Relaxed surfaces of CsEuF4 (Pnma)

Miller indices refer to the conventional cell with roughly a = 6.5 Å, b = 3.8 Å, c = 16.8 Å. A slab's termination, or an adsorbate's site, needn't be the most stable one. Unless it was free, the lattice is the bulk crystal's, which may come from another functional.

A (013) slab (16 Cs, 16 Eu and 64 F atoms, net moment 96 μB), relaxed in r2SCAN with the first 36 atoms held:
96
Lattice="6.4302 0 0 0 20.184 0 0 0 28.1949" pbc="T T F"
Cs 1.469 6.368 12.046
Cs 1.746 16.46 12.046
F 2.388 3.115 12.12
F 0.827 13.207 12.12
Eu 4.804 3.321 12.257
Eu 4.841 13.413 12.257
Eu 1.626 0.82 12.833
Eu 1.589 10.912 12.833
F 4.042 1.026 12.97
Cs 4.684 7.865 13.044
F 5.603 11.118 12.97
Cs 4.962 17.957 13.044
F 5.691 5.026 13.394
F 3.954 15.118 13.394
F 6.385 2.263 13.794
F 0.755 8.959 13.774
F 3.26 12.355 13.794
F 2.46 19.051 13.774
F 3.97 3.203 14.421
F 3.17 9.9 14.401
F 5.675 13.295 14.421
F 0.045 19.992 14.401
F 2.476 7.136 14.801
F 0.739 17.228 14.801
F 2.388 1.044 15.225
Cs 1.469 4.297 15.151
F 0.827 11.136 15.225
Cs 1.746 14.389 15.151
Eu 4.804 1.25 15.362
Eu 4.841 11.342 15.362
Eu 1.589 8.842 15.938
Eu 1.626 18.934 15.938
Cs 4.684 5.795 16.149
F 5.603 9.048 16.075
Cs 4.962 15.887 16.149
F 4.042 19.14 16.075
Cs 1.131 7.246 7.547
Cs 2.084 17.338 7.547
F 5.858 4.987 7.593
F 3.787 15.079 7.593
F 3.848 7.234 8.209
F 5.797 17.326 8.209
F 0.908 1.764 8.29
F 2.307 11.856 8.29
F 2.353 4.948 9.044
F 0.863 15.04 9.044
Eu 4.629 5.446 9.262
Eu 5.016 15.538 9.262
Cs 4.47 9.979 9.525
Cs 5.175 20.071 9.525
Eu 1.671 2.899 9.877
F 4.044 3.103 9.922
Eu 1.544 12.991 9.877
F 5.601 13.195 9.922
F 5.856 7.136 10.066
F 3.789 17.228 10.066
F 6.352 4.321 10.557
F 3.294 14.413 10.557
F 2.486 0.928 10.672
F 0.729 11.02 10.672
F 0.039 1.886 11.271
F 3.176 11.978 11.271
F 3.963 5.322 11.45
F 5.682 15.414 11.45
F 2.553 9.265 11.713
F 0.662 19.357 11.713
F 5.768 2.897 16.482
F 3.877 12.989 16.482
F 0.748 6.841 16.745
F 2.467 16.933 16.745
F 6.391 0.184 16.924
F 3.254 10.276 16.924
F 3.945 1.143 17.523
F 5.701 11.235 17.523
F 3.136 7.841 17.638
F 0.079 17.933 17.638
F 2.641 5.026 18.129
F 0.574 15.118 18.129
F 0.829 9.059 18.273
Eu 4.886 9.263 18.318
F 2.386 19.151 18.273
Eu 4.759 19.355 18.318
Cs 1.255 2.183 18.669
Cs 1.96 12.275 18.669
Eu 1.414 6.716 18.933
Eu 1.801 16.808 18.933
F 5.568 7.214 19.151
F 4.078 17.306 19.151
F 5.523 0.307 19.905
F 4.123 10.399 19.905
F 0.633 4.928 19.986
F 2.582 15.02 19.986
Cs 4.346 4.917 20.648
F 2.643 7.175 20.602
Cs 5.299 15.009 20.648
F 0.572 17.267 20.602

A (211) slab (20 Cs, 20 Eu and 80 F atoms, net moment 120 μB), relaxed in r2SCAN with the first 46 atoms held:
120
Lattice="9.852 0 0 2.8276 16.9696 0 0 0 28.6502" pbc="T T F"
F 4.712 1.793 12.163
F 7.249 2.719 12.384
Eu 1.744 7.353 12.377
F 4.189 7.383 12.361
Eu 3.182 15.834 12.405
F 10.589 15.858 12.429
F 2.323 5.228 12.748
F 9.638 6.178 12.798
Cs 10.104 3.017 12.887
F 7.191 7.511 13.011
Cs 5.178 4.798 13.145
Cs 11.699 11.472 13.095
F 9.685 8.759 13.228
F 7.239 10.093 13.441
Cs 6.773 13.253 13.353
F 4.701 11.043 13.492
Eu 3.842 0.436 13.835
F 6.288 0.412 13.811
F 2.835 8.887 13.879
Eu 5.28 8.917 13.863
F 9.627 13.552 13.856
F 12.165 14.477 14.077
F 4.759 15.816 14.252
F 9.29 0.105 14.398
F 1.884 1.444 14.573
F 4.421 2.369 14.794
F 1.362 7.034 14.771
Eu 8.769 7.003 14.788
F 7.761 15.509 14.839
Eu 10.206 15.484 14.815
F 9.347 4.878 15.158
F 6.81 5.828 15.209
Cs 7.276 2.668 15.297
F 4.364 7.161 15.422
Cs 8.871 11.122 15.505
Cs 2.35 4.449 15.555
F 6.857 8.41 15.639
Cs 3.945 12.903 15.764
F 4.411 9.743 15.852
F 1.874 10.693 15.903
Eu 1.015 0.087 16.246
F 3.46 0.062 16.221
F 9.859 8.537 16.29
Eu 2.453 8.568 16.273
F 6.8 13.202 16.266
F 9.337 14.127 16.488
Cs 7.694 9.8 7.421
F 9.373 0.121 7.458
Cs 2.933 14.278 7.664
F 10.182 8.438 7.766
F 9.916 11.154 8.209
F 5.491 15.084 8.297
F 3.613 8.778 8.489
F 2.637 11.502 8.884
Eu 11.272 9.685 9.141
F 2.287 1.037 9.153
Eu 9.87 1.119 9.265
F 7.661 1.561 9.593
F 10.299 3.237 9.708
F 5.287 0.132 9.793
F 6.983 8.015 9.765
Cs 3.34 3.587 9.997
F 3.534 16.077 10.025
Cs 8.368 5.357 10.057
F 5.393 5.724 10.078
Eu 6.108 16.049 10.137
Eu 4.627 7.766 10.172
F 7.489 10.805 10.22
F 7.117 14.097 10.212
F 2.646 6.636 10.341
Cs 9.743 13.355 10.292
Cs 4.889 12.114 10.423
F 9.976 7.937 10.649
F 2.728 9.155 11.037
F 10.007 10.472 10.96
F 2.555 13.933 11.395
Eu 6.653 0.756 11.539
F 9.169 0.761 11.451
Eu 8.136 9.183 11.493
F 5.64 9.283 11.538
F 5.051 14.755 11.731
F 2.221 0.413 11.982
F 7.552 16.127 12.104
F 9.324 16.764 16.547
F 11.828 15.507 16.668
F 8.998 1.166 16.919
F 8.409 6.638 17.113
Eu 7.396 15.165 17.111
Eu 5.913 6.738 17.157
F 4.88 15.16 17.199
F 1.642 1.987 17.255
F 1.469 6.766 17.613
F 4.042 5.449 17.69
F 4.073 7.984 18.001
Cs 9.16 3.807 18.227
F 1.551 9.285 18.309
F 6.932 1.824 18.438
Cs 4.306 2.566 18.358
F 6.56 5.115 18.43
Eu 9.422 8.155 18.478
Eu 10.768 16.841 18.513
F 8.656 10.197 18.572
Cs 5.681 10.564 18.593
F 3.49 16.813 18.625
Cs 10.709 12.333 18.653
F 7.066 7.906 18.886
F 3.75 12.684 18.942
F 8.762 15.789 18.857
F 6.388 14.359 19.057
Eu 4.179 14.801 19.386
Eu 2.776 6.236 19.509
F 11.762 14.883 19.497
F 1.559 4.419 19.767
F 10.436 7.143 20.161
F 8.558 0.836 20.353
F 4.133 4.767 20.441
F 3.867 7.483 20.885
Cs 1.264 1.643 20.986
Cs 6.355 6.121 21.229
F 4.676 15.799 21.192

A (015) slab (20 Cs, 20 Eu and 80 F atoms, net moment 120 μB), relaxed in r2SCAN with the first 44 atoms held:
120
Lattice="6.4302 0 0 0 25.1049 0 0 0 29.4751" pbc="T T F"
F 5.603 11.435 12.394
F 4.042 23.988 12.394
F 0.755 9.145 12.639
F 2.46 21.697 12.639
Cs 1.469 4.287 12.82
Cs 1.746 16.84 12.82
F 2.476 7.124 13.183
F 0.739 19.677 13.183
F 3.17 9.901 13.479
F 3.26 12.43 13.499
F 0.045 22.454 13.479
F 6.385 24.982 13.499
F 5.691 2.654 13.795
F 3.954 15.207 13.795
Cs 4.684 5.491 14.158
Cs 4.962 18.044 14.158
F 3.97 0.633 14.339
F 5.675 13.186 14.339
F 0.827 10.895 14.584
F 2.388 23.448 14.584
Eu 1.589 8.496 14.707
Eu 1.626 21.048 14.707
Eu 4.841 11.061 14.768
Eu 4.804 23.613 14.768
F 5.603 8.661 14.891
F 4.042 21.214 14.891
F 0.755 6.371 15.136
F 2.46 18.923 15.136
Cs 1.469 1.513 15.317
Cs 1.746 14.066 15.317
F 2.476 4.35 15.68
F 0.739 16.903 15.68
F 3.17 7.127 15.976
F 3.26 9.655 15.996
F 0.045 19.679 15.976
F 6.385 22.208 15.996
F 3.954 12.432 16.292
F 5.691 24.985 16.292
Cs 4.684 2.717 16.655
Cs 4.962 15.269 16.655
F 5.675 10.412 16.836
F 3.97 22.964 16.836
F 0.827 8.121 17.081
F 2.388 20.674 17.081
F 0.928 0.832 8.116
F 2.288 13.384 8.116
F 5.922 4.103 8.2
F 3.724 16.656 8.2
Cs 4.462 11.543 8.773
Cs 5.183 24.095 8.773
Cs 1.192 6.306 8.853
Cs 2.023 18.859 8.853
F 3.926 6.078 9.345
F 5.719 18.631 9.345
F 2.397 3.668 9.598
F 0.818 16.221 9.598
Eu 1.727 1.492 9.948
Eu 4.676 4.071 9.918
Eu 1.488 14.044 9.948
Eu 4.97 16.624 9.918
F 4.081 1.61 9.964
F 5.564 14.163 9.964
F 0.697 11.905 10.129
F 2.518 24.458 10.129
F 2.669 10.041 10.632
F 0.546 22.594 10.632
F 6.369 2.677 10.883
F 3.276 15.229 10.883
F 0.082 0.154 10.991
F 3.133 12.706 10.991
F 5.881 5.488 11.158
F 3.764 18.04 11.158
Cs 4.629 8.23 11.516
Cs 5.016 20.782 11.516
F 3.961 3.378 11.979
F 5.684 15.931 11.979
F 2.387 1.115 12.168
Eu 1.614 11.18 12.181
F 0.828 13.667 12.168
Eu 1.601 23.733 12.181
Eu 4.818 1.23 12.324
Eu 4.827 13.782 12.324
Eu 1.603 5.774 17.151
Eu 1.612 18.327 17.151
F 5.602 5.889 17.307
Eu 4.816 8.376 17.294
F 4.044 18.442 17.307
Eu 4.829 20.929 17.294
F 0.746 3.626 17.496
F 2.469 16.178 17.496
Cs 1.801 11.327 17.959
Cs 1.414 23.879 17.959
F 2.666 1.516 18.317
F 0.549 14.069 18.317
F 3.297 6.851 18.484
F 6.348 19.403 18.484
F 3.154 4.327 18.592
F 0.061 16.88 18.592
F 3.762 9.515 18.843
F 5.884 22.068 18.843
F 5.734 7.651 19.346
F 3.912 20.204 19.346
F 0.866 5.394 19.511
Eu 4.942 5.512 19.527
F 2.349 17.946 19.511
Eu 4.703 18.065 19.527
Eu 1.461 2.933 19.557
Eu 1.755 15.486 19.557
F 5.612 3.336 19.878
F 4.033 15.889 19.878
F 0.711 0.926 20.13
F 2.504 13.478 20.13
Cs 4.407 0.698 20.622
Cs 5.238 13.25 20.622
Cs 1.968 8.014 20.702
Cs 1.247 20.566 20.702
F 2.706 2.901 21.275
F 0.509 15.453 21.275
F 4.143 6.172 21.359
F 5.503 18.725 21.359

A (012) slab (16 Cs, 16 Eu and 64 F atoms, net moment 96 μB), relaxed in r2SCAN with the first 38 atoms held:
96
Lattice="6.4302 0 0 0 18.378 0 0 0 30.6973" pbc="T T F"
F 4.042 17.42 12.534
F 0.827 9.389 13.048
F 6.385 0.401 13.137
Eu 4.841 9.615 13.148
Cs 4.962 14.227 13.156
F 2.476 5.374 13.306
F 3.97 1.434 13.596
F 2.46 15.429 13.69
F 3.954 11.488 13.981
Cs 1.469 2.635 14.131
Eu 1.589 7.247 14.138
F 0.045 16.462 14.15
F 5.603 7.473 14.239
F 3.26 8.832 14.842
F 2.388 17.82 14.753
Cs 4.684 4.28 14.861
Eu 4.804 18.046 14.854
F 0.739 13.805 15.011
F 5.675 9.865 15.302
F 0.755 5.482 15.396
F 5.691 1.541 15.686
Cs 1.746 11.066 15.836
Eu 1.626 15.678 15.844
F 3.17 6.515 15.855
F 4.042 15.905 15.944
F 0.827 7.873 16.458
F 6.385 17.263 16.548
Eu 4.841 8.099 16.559
Cs 4.962 12.711 16.567
F 2.476 3.858 16.716
F 3.97 18.296 17.007
F 2.46 13.913 17.101
F 3.954 9.972 17.392
Cs 1.469 1.12 17.541
Eu 1.589 5.732 17.549
F 5.603 5.958 17.649
F 0.045 14.946 17.56
F 2.388 16.304 18.164
Cs 1.99 12.227 7.461
F 4.415 10.732 7.806
F 1.253 17.002 7.795
F 1.24 1.954 8.375
Eu 1.91 0.108 9.167
F 4.128 0.333 9.346
F 0.861 10.251 9.335
Cs 5.267 15.739 9.259
F 0.014 12.885 9.423
F 2.292 7.234 9.615
F 3.695 12.843 9.72
Eu 5.129 11.149 9.771
Cs 1.364 4.226 9.986
F 2.499 16.673 10.407
F 3.816 2.965 10.517
F 0.11 18.228 10.566
Eu 1.537 8.761 10.889
F 5.613 8.958 10.916
F 3.292 10.305 11.136
Cs 4.55 5.792 11.232
F 2.37 0.837 11.42
Eu 4.745 1.183 11.458
F 0.467 15.525 11.619
F 6.025 2.968 11.937
Cs 1.793 12.94 11.864
F 0.73 6.922 11.983
F 5.741 11.418 11.958
F 3.16 8.046 12.434
Eu 1.619 17.196 12.48
Eu 4.812 16.528 18.217
F 3.27 7.3 18.263
F 0.689 3.928 18.739
F 5.7 8.425 18.714
Cs 4.637 2.406 18.834
F 0.405 12.378 18.761
F 5.964 18.199 19.078
Eu 1.686 14.164 19.239
F 4.06 14.51 19.277
Cs 1.88 9.555 19.466
F 3.138 5.041 19.561
F 0.818 6.389 19.781
Eu 4.893 6.585 19.808
F 6.32 15.496 20.132
F 2.615 12.381 20.18
F 3.931 17.051 20.29
Cs 5.066 11.12 20.711
Eu 1.302 4.197 20.927
F 2.735 2.503 20.977
F 4.138 8.112 21.083
F 6.416 2.462 21.274
F 5.569 5.095 21.362
F 2.303 15.014 21.351
Cs 1.163 17.985 21.438
Eu 4.52 15.239 21.53
F 5.19 13.392 22.322
F 2.015 4.615 22.891
F 5.177 16.722 22.902
Cs 4.44 3.119 23.236

A (102) slab (12 Cs, 12 Eu and 48 F atoms, net moment 72 μB), relaxed in r2SCAN:
72
Lattice="3.7321 0 0 0 21.1524 0 0 0 31.152" pbc="T T F"
F 2.807 8.183 8.489
Cs 0.94 15.218 8.504
F 0.94 19.468 8.538
Cs 2.807 4.853 8.598
F 2.806 17.325 9.204
F 0.94 2.843 9.303
F 2.807 10.468 9.598
Eu 0.941 8.814 9.818
F 0.941 12.511 9.817
Eu 2.806 19.485 9.815
F 2.806 0.659 9.97
F 0.941 6.59 10.096
F 2.806 14.364 10.543
F 0.94 20.354 11.011
F 2.807 8.345 11.147
Eu 0.94 1.697 11.165
F 2.806 3.063 11.193
Eu 2.807 12.177 11.153
F 0.942 10.478 11.578
F 2.806 18.355 11.728
Cs 0.941 16.005 12.129
Cs 2.807 5.593 12.363
F 0.941 13.161 12.416
F 2.807 0.939 12.719
F 0.94 2.952 13.261
F 2.807 11.884 13.562
Cs 0.941 19.41 13.698
Cs 2.808 9 13.852
F 0.941 6.666 14.353
F 2.807 14.482 14.502
F 0.941 0.835 14.81
Eu 2.807 2.218 14.79
Eu 0.941 12.818 14.818
F 0.941 16.499 14.933
F 2.807 4.607 15.073
F 0.942 10.659 15.359
F 2.807 18.3 15.745
F 0.941 3.2 16.032
F 2.808 12.461 16.172
Eu 0.941 5.589 16.315
F 2.808 6.972 16.295
Eu 2.807 16.141 16.287
F 0.942 14.478 16.602
F 2.807 1.141 16.752
Cs 0.941 19.959 17.253
Cs 2.808 9.549 17.407
F 0.941 17.076 17.543
F 2.808 4.855 17.844
F 0.942 6.869 18.386
Cs 0.942 2.214 18.741
F 2.807 15.799 18.689
Cs 2.808 12.954 18.976
F 0.942 10.605 19.377
F 2.807 18.481 19.527
F 0.942 4.744 19.912
Eu 2.809 6.111 19.939
Eu 0.942 16.782 19.951
F 0.941 20.615 19.957
F 2.809 8.606 20.094
F 0.942 14.595 20.562
F 2.808 1.218 21.008
F 0.942 7.148 21.135
Eu 0.943 9.475 21.289
F 2.808 16.448 21.288
Eu 2.808 20.146 21.286
F 0.941 18.491 21.507
F 2.808 4.964 21.802
F 0.943 11.635 21.901
Cs 0.942 2.954 22.507
F 2.809 9.492 22.566
Cs 2.809 13.742 22.601
F 0.941 20.777 22.616

A (112) slab (16 Cs, 16 Eu and 64 F atoms, net moment 96 μB), relaxed in r2SCAN with the first 34 atoms held:
96
Lattice="7.4348 0 0 3.747 17.9919 0 0 0 29.2222" pbc="T T F"
F 6.927 0.515 12.636
F 5.162 9.495 12.679
Cs 3.852 12.05 12.847
Eu 4.685 16.588 12.797
F 2.121 9.148 12.966
F 7.188 7.685 13.243
Eu 4.623 0.246 13.412
Cs 5.456 4.784 13.362
F 4.146 7.339 13.53
F 9.816 16.319 13.573
F 2.61 4.946 13.966
F 6.775 16.383 14.018
Cs 0.802 2.525 14.223
F 7.25 10.115 14.216
Eu 1.843 7.019 14.286
F 4.47 14.829 14.299
F 5.391 2 14.563
F 9.479 13.676 14.659
F 2.965 0.847 14.923
Eu 5.592 8.656 14.936
F 7.619 5.561 15.006
Cs 6.633 13.151 14.999
F 4.407 17.284 15.204
F 4.825 10.73 15.256
F 8.801 17.349 15.649
F 3.288 8.336 15.692
Eu 10.246 15.429 15.81
Cs 9.414 10.892 15.86
F 7.682 7.99 15.979
F 5.314 6.527 16.256
Cs 3.582 3.626 16.375
Eu 6.497 17.08 16.425
F 2.273 6.181 16.543
F 7.942 15.161 16.586
F 3.493 11.715 7.818
F 6.869 16.394 8.48
Cs 9.894 15.812 8.759
F 4.959 0.661 9.178
Eu 9.479 11.018 9.235
F 8.843 13.13 9.208
F 5.961 3.355 9.449
Cs 5.739 13.002 9.351
F 1.512 1.643 9.478
F 7.336 10.542 9.53
Cs 7.22 5.991 9.894
Eu 6.673 17.845 10.023
F 9.258 8.798 10.106
F 3.921 10.356 10.312
F 4.257 17.526 10.431
Eu 6.714 1.589 10.455
F 4.378 6.358 10.479
Cs 3.016 3.9 10.59
F 6.035 8.403 10.659
F 6.21 15.948 11.217
F 8.497 17.247 11.304
Eu 3.748 8.253 11.363
F 9.053 11.343 11.417
F 7.657 3.261 11.559
F 3.813 14.931 11.557
F 4.818 1.936 11.78
Eu 7.377 9.771 11.876
F 2.049 6.719 11.978
F 6.529 11.823 11.983
Cs 8.429 14.302 11.973
F 2.464 0.471 12.243
F 4.971 15.205 16.98
Cs 6.441 1.374 17.249
F 0.906 3.852 17.24
F 5.386 8.956 17.245
Eu 7.493 5.905 17.346
F 10.052 13.74 17.442
F 3.622 0.745 17.665
F 7.213 12.414 17.663
F 5.816 4.332 17.805
Eu 3.686 7.423 17.86
F 10.12 16.421 17.918
F 4.972 17.719 18.005
F 8.834 7.273 18.563
Cs 4.419 11.775 18.632
F 3.057 9.318 18.743
Eu 8.155 14.086 18.767
F 6.924 16.141 18.792
F 3.514 5.32 18.911
F 5.612 6.878 19.116
Eu 4.509 15.822 19.199
Cs 7.65 9.685 19.328
F 7.533 5.133 19.693
F 5.923 14.032 19.744
F 8.909 12.321 19.773
Cs 1.696 2.674 19.872
F 6.027 2.545 20.014
Eu 5.391 4.657 19.988
F 9.91 15.014 20.045
Cs 8.723 17.855 20.463
F 4.313 17.273 20.742
F 3.942 3.961 21.405

A (101) slab (16 Cs, 16 Eu and 64 F atoms, net moment 96 μB), relaxed in r2SCAN with the first 32 atoms held:
96
Lattice="7.4643 0 0 0 17.9828 0 0 0 28.3985" pbc="T T F"
Eu 0.933 17.087 12.4
Eu 4.665 17.087 12.4
F 2.799 0.433 12.785
F 6.531 0.433 12.785
F 0.933 4.219 12.935
F 4.665 4.219 12.935
Eu 0.933 6.451 13.03
Eu 4.665 6.451 13.03
F 2.799 8.137 13.2
F 6.531 8.137 13.2
Cs 0.933 13.128 13.748
Cs 4.665 13.128 13.748
F 2.799 15.946 13.653
F 6.531 15.946 13.653
F 2.799 5.72 14.203
F 6.531 5.72 14.203
F 0.933 9.964 14.195
F 4.665 9.964 14.195
Cs 2.799 2.555 14.651
Cs 6.531 2.555 14.651
F 0.933 17.72 14.745
F 4.665 17.72 14.745
F 0.933 7.546 15.198
F 4.665 7.546 15.198
Eu 2.799 9.232 15.368
Eu 6.531 9.232 15.368
F 2.799 11.464 15.464
F 6.531 11.464 15.464
F 0.933 15.251 15.613
F 4.665 15.251 15.613
Eu 2.799 16.579 15.998
Eu 6.531 16.579 15.998
F 6.572 1.783 8.147
F 4.655 7.302 8.138
Cs 0.98 17.824 8.089
Cs 4.724 17.788 8.085
F 2.812 15.587 8.302
F 6.596 15.647 8.312
F 0.937 5.937 8.66
F 4.682 13.454 9.148
F 6.787 8.902 9.229
F 2.541 8.951 9.246
F 0.935 13.4 9.213
Eu 6.424 6.834 9.495
Eu 2.886 6.876 9.501
F 4.613 5.22 9.571
Cs 4.68 10.614 9.988
Eu 2.798 14.356 10.065
Eu 6.549 14.371 10.063
Cs 6.524 2.879 10.693
F 0.98 0.66 10.841
F 4.625 0.655 10.833
F 0.923 7.389 10.837
Cs 2.835 2.97 10.914
F 4.666 7.663 10.867
F 2.796 16.512 10.941
F 6.537 16.532 10.942
Cs 0.923 10.254 11.272
F 2.837 12.609 11.434
F 6.504 12.625 11.433
F 4.674 14.877 11.438
F 6.502 5.867 11.547
F 0.934 14.87 11.459
F 2.814 5.882 11.551
F 4.65 9.802 16.847
F 6.53 0.814 16.94
F 0.962 9.816 16.851
F 2.79 0.807 16.96
F 0.96 3.059 16.966
F 4.627 3.075 16.965
Cs 6.541 5.429 17.126
F 2.798 8.02 17.532
Cs 4.629 12.713 17.485
F 0.927 17.135 17.457
F 4.668 17.154 17.458
F 6.541 8.295 17.562
F 2.839 15.029 17.565
F 6.485 15.024 17.557
Cs 0.941 12.804 17.706
Eu 0.915 1.313 18.335
Eu 4.666 1.328 18.334
Cs 2.784 5.07 18.411
F 2.851 10.464 18.828
Eu 1.041 8.849 18.903
Eu 4.579 8.808 18.898
F 6.529 2.284 19.185
F 4.924 6.732 19.152
F 0.677 6.781 19.169
F 2.782 2.23 19.251
F 6.527 9.747 19.739
F 0.868 0.036 20.086
F 4.652 0.096 20.097
F 2.809 8.382 20.26
F 0.893 13.9 20.252
Cs 6.484 15.842 20.31
Cs 2.741 15.879 20.314

A (012) slab (16 Cs, 16 Eu and 64 F atoms, net moment 96 μB), relaxed in r2SCAN with the first 44 atoms held:
96
Lattice="6.4302 0 0 0 18.378 0 0 0 31.0341" pbc="T T F"
F 3.17 8.03 12.613
Cs 1.746 12.582 12.594
Eu 1.626 17.194 12.602
F 4.042 17.42 12.702
F 0.827 9.389 13.216
F 6.385 0.401 13.306
Eu 4.841 9.615 13.317
Cs 4.962 14.227 13.325
F 2.476 5.374 13.474
F 3.97 1.434 13.765
F 2.46 15.429 13.859
F 3.954 11.488 14.15
Cs 1.469 2.635 14.299
Eu 1.589 7.247 14.307
F 0.045 16.462 14.318
F 5.603 7.473 14.407
F 2.388 17.82 14.922
Cs 4.684 4.28 15.03
F 3.26 8.832 15.011
Eu 4.804 18.046 15.022
F 0.739 13.805 15.179
F 5.675 9.865 15.47
F 0.755 5.482 15.564
F 5.691 1.541 15.855
F 3.17 6.515 16.023
Cs 1.746 11.066 16.004
Eu 1.626 15.678 16.012
F 4.042 15.905 16.112
F 0.827 7.873 16.627
Eu 4.841 8.099 16.727
Cs 4.962 12.711 16.735
F 6.385 17.263 16.716
F 2.476 3.858 16.885
F 3.97 18.296 17.175
F 2.46 13.913 17.269
F 3.954 9.972 17.56
Cs 1.469 1.12 17.709
Eu 1.589 5.732 17.717
F 0.045 14.946 17.728
F 5.603 5.958 17.818
F 2.388 16.304 18.332
Cs 4.684 2.764 18.44
F 3.26 7.316 18.421
Eu 4.804 16.53 18.433
Cs 2.099 12.797 8.033
F 1.282 16.978 7.976
F 1.215 1.97 8.544
F 3.703 10.443 8.499
F 5.78 12.747 8.624
Eu 1.921 0.129 9.314
F 4.141 0.354 9.507
Cs 5.246 15.751 9.465
F 2.217 7.249 9.769
F 0.863 10.66 9.877
Eu 5.009 11.2 9.991
Cs 1.368 4.24 10.168
F 3.802 12.99 10.519
F 2.522 16.698 10.54
F 3.825 2.976 10.695
F 0.126 18.209 10.737
Eu 1.539 8.806 11.037
F 5.62 8.957 11.056
Cs 4.554 5.83 11.375
F 3.308 10.29 11.472
F 2.378 0.847 11.572
Eu 4.752 1.19 11.629
F 0.548 15.442 11.77
F 6.026 2.976 12.122
F 0.745 6.956 12.148
F 5.691 11.423 12.166
F 0.739 3.923 18.868
F 5.685 8.39 18.886
F 0.404 12.37 18.912
F 5.882 18.282 19.264
Eu 1.679 14.156 19.405
F 4.052 14.499 19.462
F 3.122 5.056 19.562
Cs 1.876 9.517 19.659
F 0.81 6.389 19.978
Eu 4.891 6.541 19.997
F 2.605 12.37 20.339
F 6.304 15.515 20.297
F 2.628 2.356 20.515
F 3.908 17.026 20.494
Cs 5.062 11.107 20.866
Eu 1.422 4.146 21.043
F 5.567 4.687 21.157
F 4.213 8.098 21.265
F 2.289 14.993 21.527
Cs 1.185 17.974 21.569
Eu 4.51 15.218 21.72
F 0.65 2.6 22.41
F 2.727 4.904 22.535
F 5.215 13.376 22.49
Cs 4.331 2.549 23.001
F 5.148 16.747 23.058

A (111) slab (16 Cs, 16 Eu and 64 F atoms, net moment 96 μB), relaxed in r2SCAN with the first 35 atoms held:
96
Lattice="7.4348 0 0 1.8735 17.1013 0 0 0 28.8401" pbc="T T F"
F 1.689 11.027 12.2
F 1.366 1.299 12.337
Cs 7.329 5.629 12.3
Cs 8.506 14.153 12.437
Eu 3.716 7.992 12.815
Eu 4.685 16.539 12.834
F 4.483 5.895 12.866
Eu 6.497 1.171 13.148
F 6.698 11.816 13.116
Eu 7.465 9.718 13.166
Cs 2.675 3.557 13.545
F 2.381 16.412 13.644
Cs 3.852 12.082 13.682
F 2.058 6.684 13.781
F 7.264 3.1 13.972
F 5.162 9.536 13.967
F 6.775 16.553 14.071
F 2.121 9.246 14.31
F 4.839 2.029 14.53
F 4.47 15.073 14.622
F 7.188 7.855 14.841
F 2.534 0.548 15.08
F 4.146 7.565 15.185
F 2.044 14.001 15.179
F 7.25 10.418 15.37
F 6.927 0.69 15.507
Cs 5.456 5.02 15.469
Cs 6.633 13.544 15.606
F 2.61 5.286 16.035
Eu 1.843 7.383 15.985
Eu 2.811 15.93 16.003
Eu 4.623 0.562 16.318
Eu 5.592 9.109 16.336
F 4.825 11.206 16.285
Cs 0.802 2.948 16.715
F 5.508 16.017 8.261
F 0.474 3.461 8.693
Cs 1.678 6.119 8.795
F 3.864 9.424 8.755
F 8.359 11.665 8.847
Cs 2.912 14.768 8.786
F 6.621 0.972 8.94
F 7.936 8.791 9.022
F 3.325 1.721 9.144
F 6.287 6.622 9.334
F 7.732 15.162 9.404
Cs 5.022 3.982 9.496
Eu 6.63 17.01 9.775
Eu 5.674 8.637 9.858
Eu 1.129 1.868 10.033
Eu 2.016 10.287 10.039
Cs 5.971 12.898 9.994
F 3.228 12.099 10.105
F 4.179 16.956 10.505
F 3.934 7.296 10.583
F 2.106 3.727 10.785
F 6.987 10.232 10.89
F 6.772 2.643 11.335
F 8.53 17.02 11.286
F 4.109 9.768 11.358
F 6.214 15.569 11.506
F 1.62 8.462 11.717
F 4.362 1.114 11.947
F 3.871 14.647 12.042
F 6.094 8.096 12.053
F 7.878 15.765 16.884
F 7.646 5.993 17.023
Cs 1.927 11.484 16.95
F 3.263 9.005 17.163
F 4.958 15.862 17.242
F 5.439 2.418 17.266
F 7.725 8.599 17.55
F 2.964 1.356 17.753
F 5.299 7.267 17.891
F 2.626 14.466 17.885
F 2.477 17.083 18.158
F 2.419 6.865 18.265
F 5.407 9.872 18.548
Cs 3.566 4.131 18.844
F 5.044 0.162 18.894
F 7.73 13.213 18.977
Eu 7.371 6.716 19.146
Cs 4.726 12.717 19.072
Eu 8.272 15.366 19.092
Eu 3.752 8.381 19.336
Eu 4.522 16.818 19.332
F 0.982 4.826 19.627
F 5.868 5.276 19.874
F 2.978 10.39 19.861
F 6.03 15.2 20.088
Cs 6.922 2.497 20.272
F 1.589 7.933 20.394
F 2.663 15.735 20.407
F 5.757 8.007 20.464
Cs 7.609 10.393 20.506
F 2.297 1.412 20.589
